Relaxed surfaces of P3K6RbCs2 (P-3m1)

Miller indices refer to the conventional cell with roughly a = 5.7 Å, c = 31.3 Å. A slab's termination, or an adsorbate's site, needn't be the most stable one. Unless it was free, the lattice is the bulk crystal's, which may come from another functional.

A (0001) slab (4 Cs, 12 K, 6 P and 2 Rb atoms), relaxed in r2SCAN with the first 16 atoms held:
24
Lattice="5.7332 0 0 -2.8666 4.9651 0 0 0 46.2988" pbc="T T F"
K 0 3.31 13.384
K 0 0 15.014
P 2.867 1.655 15.085
Cs 0 3.31 16.971
Cs 2.867 1.655 18.989
K 0 0 20.946
P 0 3.31 20.874
K 2.867 1.655 22.575
K 0 3.31 24.184
K 0 0 25.832
P 2.867 1.655 25.883
Rb 0 3.31 27.663
Rb 2.867 1.655 29.434
P 0 3.31 31.215
K 0 0 31.265
K 2.867 1.655 32.914
Cs 2.867 1.655 8.086
K 0 0 10.122
P 0 3.31 10.09
K 2.867 1.655 11.762
K 0 3.31 34.536
K 0 0 36.176
P 2.867 1.655 36.209
Cs 0 3.31 38.213

A (0001) slab (4 Cs, 12 K, 6 P and 2 Rb atoms), relaxed in r2SCAN:
24
Lattice="5.7332 0 0 -2.8666 4.9651 0 0 0 46.545" pbc="T T F"
Rb 2.867 1.655 8.154
K 0 0 9.981
P 0 3.31 9.99
K 2.867 1.655 11.684
K 0 3.31 13.284
K 0 0 14.912
P 2.867 1.655 14.993
Cs 0 3.31 16.872
Cs 2.867 1.655 18.884
K 0 0 20.84
P 0 3.31 20.769
K 2.867 1.655 22.468
K 0 3.31 24.077
K 0 0 25.705
P 2.867 1.655 25.776
Cs 0 3.31 27.661
Cs 2.867 1.655 29.673
K 0 0 31.633
P 0 3.31 31.552
K 2.867 1.655 33.261
K 0 3.31 34.861
K 0 0 36.564
P 2.867 1.655 36.555
Rb 0 3.31 38.391

A (10-10) slab (12 Cs, 36 K, 18 P and 6 Rb atoms), relaxed in r2SCAN:
72
Lattice="5.7332 0 0 0 31.9364 0 0 0 31.2752" pbc="T T F"
K 0 13.602 8.237
K 0 24.365 8.234
K 0 2.784 8.258
Cs 2.867 9.694 9.437
Cs 2.867 20.457 9.422
Rb 2.867 31.131 9.589
K 2.867 5.942 9.802
K 2.867 16.708 9.803
K 2.867 27.464 9.81
P 2.867 2.659 9.993
P 2.867 13.414 9.955
P 2.867 24.17 9.952
P 0 7.718 11.319
P 0 18.48 11.313
P 0 29.234 11.346
Rb 0 0.848 11.518
K 0 4.397 11.549
Cs 0 11.513 11.484
K 0 15.161 11.548
Cs 0 22.271 11.478
K 0 25.915 11.559
K 2.867 7.698 13.008
K 2.867 18.48 13.004
K 2.867 29.259 13.026
K 2.867 2.704 13.24
K 2.867 13.481 13.219
K 2.867 24.24 13.216
K 0 5.984 14.831
Cs 0 9.571 14.764
K 0 16.768 14.816
Cs 0 20.354 14.773
K 0 27.556 14.795
Rb 0 31.046 14.782
P 0 2.664 14.907
P 0 13.454 14.902
P 0 24.239 14.896
P 2.867 7.697 16.379
P 2.867 18.482 16.373
K 2.867 25.953 16.444
P 2.867 29.272 16.368
Rb 2.867 0.89 16.493
K 2.867 4.381 16.48
Cs 2.867 11.582 16.502
K 2.867 15.168 16.46
Cs 2.867 22.366 16.511
K 0 29.232 18.036
K 0 7.697 18.059
K 0 18.455 18.056
K 0 2.677 18.25
K 0 13.457 18.272
K 0 24.238 18.267
K 2.867 6.021 19.717
K 2.867 16.776 19.727
K 2.867 27.539 19.726
Cs 2.867 9.666 19.797
Cs 2.867 20.424 19.791
Rb 2.867 31.089 19.757
P 2.867 2.702 19.929
P 2.867 13.457 19.963
P 2.867 24.219 19.956
P 0 7.766 21.323
P 0 18.523 21.32
P 0 29.277 21.282
K 0 4.473 21.465
K 0 15.229 21.472
K 0 25.994 21.473
Rb 0 0.805 21.686
Cs 0 22.243 21.838
Cs 0 11.479 21.853
K 2.867 7.571 23.041
K 2.867 18.334 23.038
K 2.867 29.153 23.017

A (01-13) slab (12 Cs, 36 K, 18 P and 6 Rb atoms), relaxed in r2SCAN with the first 24 atoms held:
72
Lattice="5.7332 0 0 -2.8666 35.2392 0 0 0 29.2968" pbc="T T F"
Cs 2.867 23.777 12.69
Rb 2.867 0.103 12.774
Cs 0 11.892 12.754
K 2.867 14.365 13.427
K 0 26.25 13.362
K 0 2.462 13.5
K 2.867 29.884 13.494
K 2.867 6.113 13.623
K 0 17.998 13.559
P 2.867 20.24 14.34
P 0 32.123 14.275
P 0 8.354 14.404
P 2.867 26.885 14.893
P 2.867 3.116 15.021
P 0 15 14.957
K 2.867 17.241 15.738
K 0 29.126 15.673
K 0 5.355 15.803
K 2.867 32.777 15.797
K 2.867 8.989 15.935
K 0 20.875 15.87
Cs 2.867 23.347 16.542
Rb 0 35.136 16.523
Cs 0 11.462 16.607
Cs 0 20.057 7.602
Cs 2.867 8.186 7.675
Rb 2.867 32.121 7.867
K 2.867 24.373 8.785
K 2.867 0.651 8.916
K 0 12.467 8.856
K 0 28.059 8.982
K 0 4.231 9.122
K 2.867 16.099 9.057
P 2.867 29.864 10.05
P 2.867 6.07 10.126
P 0 17.955 10.061
P 0 24.837 10.411
P 0 1.061 10.529
P 2.867 12.937 10.479
K 2.867 26.968 11.239
K 0 15.075 11.311
K 2.867 18.846 11.321
K 0 30.775 11.257
K 2.867 3.202 11.399
K 0 6.967 11.387
Cs 2.867 9.406 11.941
Cs 0 21.294 11.866
Rb 2.867 33.062 11.908
Rb 0 2.177 17.389
Cs 2.867 13.945 17.431
Cs 0 25.833 17.356
K 2.867 28.272 17.91
K 0 32.037 17.898
K 2.867 4.464 18.039
K 0 16.393 17.976
K 2.867 20.164 17.986
K 0 8.271 18.057
P 0 22.302 18.818
P 2.867 34.178 18.768
P 2.867 10.403 18.886
P 0 5.375 19.247
P 2.867 17.284 19.236
P 0 29.169 19.171
K 0 19.14 20.24
K 2.867 31.008 20.174
K 2.867 7.18 20.315
K 2.867 22.772 20.441
K 0 34.588 20.38
K 0 10.867 20.512
Rb 0 3.118 21.43
Cs 0 27.053 21.622
Cs 2.867 15.182 21.695

A (10-13) slab (12 Cs, 36 K, 18 P and 6 Rb atoms), relaxed in r2SCAN with the first 24 atoms held:
72
Lattice="5.7332 0 0 2.8666 35.2392 0 0 0 29.1887" pbc="T T F"
K 2.867 0.458 12.69
K 5.733 12.344 12.755
K 2.867 24.229 12.819
Cs 5.733 5.866 13.386
Cs 2.867 17.751 13.45
Rb 5.733 29.54 13.47
K 2.867 33.504 13.493
K 2.867 10.167 13.566
K 5.733 22.053 13.631
P 2.867 3.458 14.089
P 5.733 15.343 14.153
P 2.867 27.226 14.217
P 5.733 9.403 15.035
P 5.733 32.758 14.971
P 2.867 21.288 15.1
K 5.733 2.693 15.558
K 2.867 14.579 15.623
Cs 2.867 6.995 15.738
K 5.733 26.481 15.696
Rb 2.867 30.445 15.719
Cs 5.733 18.88 15.803
K 2.867 0.517 16.369
K 5.733 12.402 16.434
K 2.867 24.288 16.499
Cs 2.867 7.024 8.142
Cs 5.733 18.997 8.247
K 5.733 2.718 8.428
K 2.867 14.685 8.479
K 5.733 26.642 8.502
Rb 2.867 30.953 8.619
K 5.733 35.004 8.848
K 5.733 11.816 8.949
K 2.867 23.732 9.014
P 5.733 5.549 9.789
P 2.867 17.488 9.866
P 5.733 29.379 9.976
P 2.867 34.969 10.419
P 2.867 11.702 10.488
P 5.733 23.594 10.551
K 2.867 4.688 11.048
Cs 5.733 8.933 11.083
K 5.733 16.586 11.108
Cs 2.867 20.842 11.157
K 2.867 28.437 11.176
Rb 5.733 32.466 11.248
K 5.733 2.624 11.98
K 2.867 14.537 12.057
K 5.733 26.424 12.112
K 2.867 10.209 17.132
K 2.867 33.561 17.077
K 5.733 22.122 17.208
Rb 2.867 27.519 17.941
Cs 2.867 3.903 18.031
K 5.733 31.548 18.013
K 5.733 8.16 18.081
Cs 5.733 15.813 18.105
K 2.867 20.058 18.141
P 5.733 1.152 18.637
P 2.867 13.044 18.701
P 5.733 25.016 18.769
P 2.867 30.606 19.213
P 2.867 7.258 19.323
P 5.733 19.197 19.4
K 2.867 1.014 20.175
K 5.733 12.93 20.24
K 2.867 24.981 20.341
Rb 5.733 29.032 20.57
K 2.867 10.061 20.709
K 2.867 33.343 20.687
K 5.733 22.028 20.76
Cs 5.733 5.749 20.942
Cs 2.867 17.722 21.047
